Relaxed structures: R-3m RbDyS2(10-14) on F-43m InP(110)

2 cells of RbDyS2(10-14) on 3 of InP(110), with [1-210] along [1-10]; the film is strained by +3.0% and −1.1% in the plane and +0.0% along its normal. The learned potential PET-MAD placed the film on the substrate, for up to three pairs of terminations. DFT then relaxed up to 6 Å on each side of the interface, with the rest of the substrate held and the rest of the film rigid, and the same atoms of each slab alone.

The interface (14 Dy, 33 In, 33 P, 14 Rb and 28 S atoms), relaxed in r2SCAN+rVV10:
122
Lattice="4.162 0 0 0 17.658 0 0 0 56" pbc="T T F"
P 2.079 4.235 6.992
P 2.079 10.121 6.992
P 2.079 16.007 6.992
In 4.16 5.468 7.653
In 4.16 11.354 7.653
In 4.16 17.24 7.653
In 2.084 2.93 9.213
In 2.084 8.816 9.213
In 2.084 14.702 9.213
P 0.002 1.466 9.313
P 0.002 7.352 9.313
P 0.002 13.238 9.313
P 2.082 4.383 11.347
P 2.082 10.269 11.347
P 2.082 16.155 11.347
In 0.002 5.865 11.407
In 0.002 11.752 11.407
In 0.002 17.637 11.407
P 0 1.472 13.453
In 2.081 2.943 13.453
P 0 7.357 13.453
In 2.081 8.829 13.453
P 0 13.243 13.453
In 2.081 14.715 13.453
In 0 0 15.534
P 2.081 4.415 15.534
In 0 5.886 15.534
P 2.081 10.3 15.534
In 0 11.772 15.534
P 2.081 16.186 15.534
P 0 1.472 17.615
In 2.081 2.943 17.615
P 0 7.357 17.615
In 2.081 8.829 17.615
P 0 13.243 17.615
In 2.081 14.715 17.615
In 0 0 19.696
P 2.081 4.415 19.696
In 0 5.886 19.696
P 2.081 10.3 19.696
In 0 11.772 19.696
P 2.081 16.186 19.696
P 0 1.472 21.777
In 2.081 2.943 21.777
P 0 7.357 21.777
In 2.081 8.829 21.777
P 0 13.243 21.777
In 2.081 14.715 21.777
In 0 11.7 23.749
P 2.081 10.287 23.804
P 2.08 16.3 23.801
In 4.161 5.834 23.866
In 0 0.12 23.977
P 2.081 4.324 23.955
P 4.159 13.275 25.705
In 2.079 14.685 25.724
P 4.155 7.423 25.872
In 2.073 8.856 25.897
In 2.087 2.97 26.193
P 0.006 1.404 26.273
In 4.131 11.583 27.515
In 0.011 6.019 27.971
P 2.05 10.295 27.978
P 2.092 15.653 28.011
In 0.011 17.042 28.017
P 2.091 4.561 28.208
S 0.018 7.427 30.185
Rb 2.098 1.744 30.37
S 0.017 16.86 30.679
Dy 2.102 14.932 30.842
Dy 2.098 5.699 30.882
Rb 2.183 10.254 31.024
S 0.023 13.09 30.977
S 0.017 3.983 31.254
S 2.101 6.091 33.57
S 2.101 14.919 33.563
Rb 0.025 8.608 33.817
Dy 0.022 13.094 33.799
Rb 0.021 17.569 33.81
Dy 0.018 4.196 33.882
S 2.1 2.402 34.103
S 2.1 11.245 34.063
S 0.02 4.317 36.583
S 0.02 13.146 36.583
Dy 2.1 2.466 36.816
Rb 2.1 6.879 36.818
Dy 2.1 11.295 36.816
Rb 2.1 15.708 36.818
S 0.018 0.614 37.053
S 0.018 9.443 37.053
S 2.101 2.507 39.566
S 2.101 11.336 39.566
Dy 0.019 0.656 39.799
Rb 0.019 5.069 39.801
Dy 0.019 9.485 39.799
Rb 0.019 13.898 39.801
S 2.099 7.633 40.035
S 2.099 16.462 40.035
S 0.02 0.697 42.549
S 0.02 9.526 42.549
Rb 2.1 3.26 42.784
Dy 2.1 7.675 42.782
Rb 2.1 12.088 42.784
Dy 2.1 16.504 42.782
S 0.018 5.823 43.018
S 0.018 14.652 43.018
S 2.1 7.723 45.56
S 2.1 16.552 45.56
Rb 0.021 1.423 45.788
Dy 0.018 5.913 45.783
Rb 0.021 10.252 45.788
Dy 0.018 14.742 45.783
S 2.098 4.029 45.903
S 2.098 12.858 45.903
Dy 2.097 3.933 48.529
S 0.02 5.826 48.531
Dy 2.097 12.763 48.529
S 0.02 14.655 48.531
S 0.018 2.246 48.961
Rb 2.104 8.416 49.003
S 0.018 11.075 48.961
Rb 2.104 17.245 49.003

The strained slab of R-3m RbDyS2(10-14) alone (14 Dy, 14 Rb and 28 S atoms), relaxed in r2SCAN+rVV10:
56
Lattice="4.162 0 0 0 17.658 0 0 0 32" pbc="T T F"
Rb 2.103 1.713 6.808
Rb 2.104 10.543 6.803
S 0.02 7.875 6.863
S 0.02 16.703 6.864
S 0.021 4.303 7.285
Dy 2.101 6.185 7.294
S 0.02 13.132 7.285
Dy 2.101 15.014 7.294
S 2.101 6.098 9.904
S 2.101 14.927 9.904
Dy 0.021 4.22 10.028
Rb 0.021 8.711 10.03
Dy 0.02 13.048 10.028
Rb 0.021 17.541 10.03
S 2.101 2.418 10.245
S 2.101 11.247 10.245
S 0.021 4.314 12.785
S 0.021 13.143 12.785
Dy 2.101 2.463 13.018
Rb 2.101 6.877 13.02
Dy 2.101 11.292 13.018
Rb 2.101 15.706 13.02
S 0.019 0.611 13.255
S 0.019 9.44 13.255
S 2.102 2.504 15.768
S 2.102 11.333 15.768
Dy 0.02 0.653 16.001
Rb 0.02 5.067 16.003
Dy 0.02 9.482 16.001
Rb 0.02 13.896 16.003
S 2.1 7.63 16.238
S 2.1 16.459 16.238
S 0.021 0.695 18.751
S 0.021 9.524 18.751
Rb 2.101 3.257 18.986
Dy 2.101 7.673 18.984
Rb 2.101 12.086 18.986
Dy 2.101 16.502 18.984
S 0.019 5.82 19.22
S 0.019 14.649 19.22
S 2.101 7.721 21.763
S 2.101 16.55 21.763
Rb 0.021 1.42 21.99
Dy 0.019 5.91 21.985
Rb 0.021 10.249 21.99
Dy 0.019 14.739 21.985
S 2.099 4.027 22.105
S 2.099 12.856 22.105
Dy 2.098 3.931 24.731
S 0.021 5.823 24.733
Dy 2.098 12.76 24.731
S 0.021 14.652 24.733
S 0.019 2.244 25.163
Rb 2.105 8.413 25.205
S 0.019 11.073 25.163
Rb 2.105 17.242 25.205
